Relaxed crystal structures

BaSrAuSb (F-43m), relaxed in PBE:
{"group": "F-43m", "cell": {"a": 8.112}, "sites": [["Sb", "4a", 0, 0, 0], ["Sr", "4c", 0.25, 0.25, 0.25], ["Au", "4b", 0.5, 0.5, 0.5], ["Ba", "4d", 0.75, 0.75, 0.75]]}

BaSrAuAs (F-43m), relaxed in PBE:
{"group": "F-43m", "cell": {"a": 7.846}, "sites": [["As", "4a", 0, 0, 0], ["Sr", "4c", 0.25, 0.25, 0.25], ["Au", "4b", 0.5, 0.5, 0.5], ["Ba", "4d", 0.75, 0.75, 0.75]]}

SrEuAuAs (F-43m), relaxed in PBE:
{"group": "F-43m", "cell": {"a": 7.559}, "sites": [["As", "4a", 0, 0, 0], ["Sr", "4c", 0.25, 0.25, 0.25], ["Au", "4b", 0.5, 0.5, 0.5], ["Eu", "4d", 0.75, 0.75, 0.75]]}

SrYbAuAs (F-43m), relaxed in PBE:
{"group": "F-43m", "cell": {"a": 7.434}, "sites": [["As", "4a", 0, 0, 0], ["Sr", "4c", 0.25, 0.25, 0.25], ["Au", "4b", 0.5, 0.5, 0.5], ["Yb", "4d", 0.75, 0.75, 0.75]]}

BaEuAuAs (F-43m), relaxed in PBE:
{"group": "F-43m", "cell": {"a": 7.758}, "sites": [["As", "4a", 0, 0, 0], ["Ba", "4c", 0.25, 0.25, 0.25], ["Au", "4b", 0.5, 0.5, 0.5], ["Eu", "4d", 0.75, 0.75, 0.75]]}
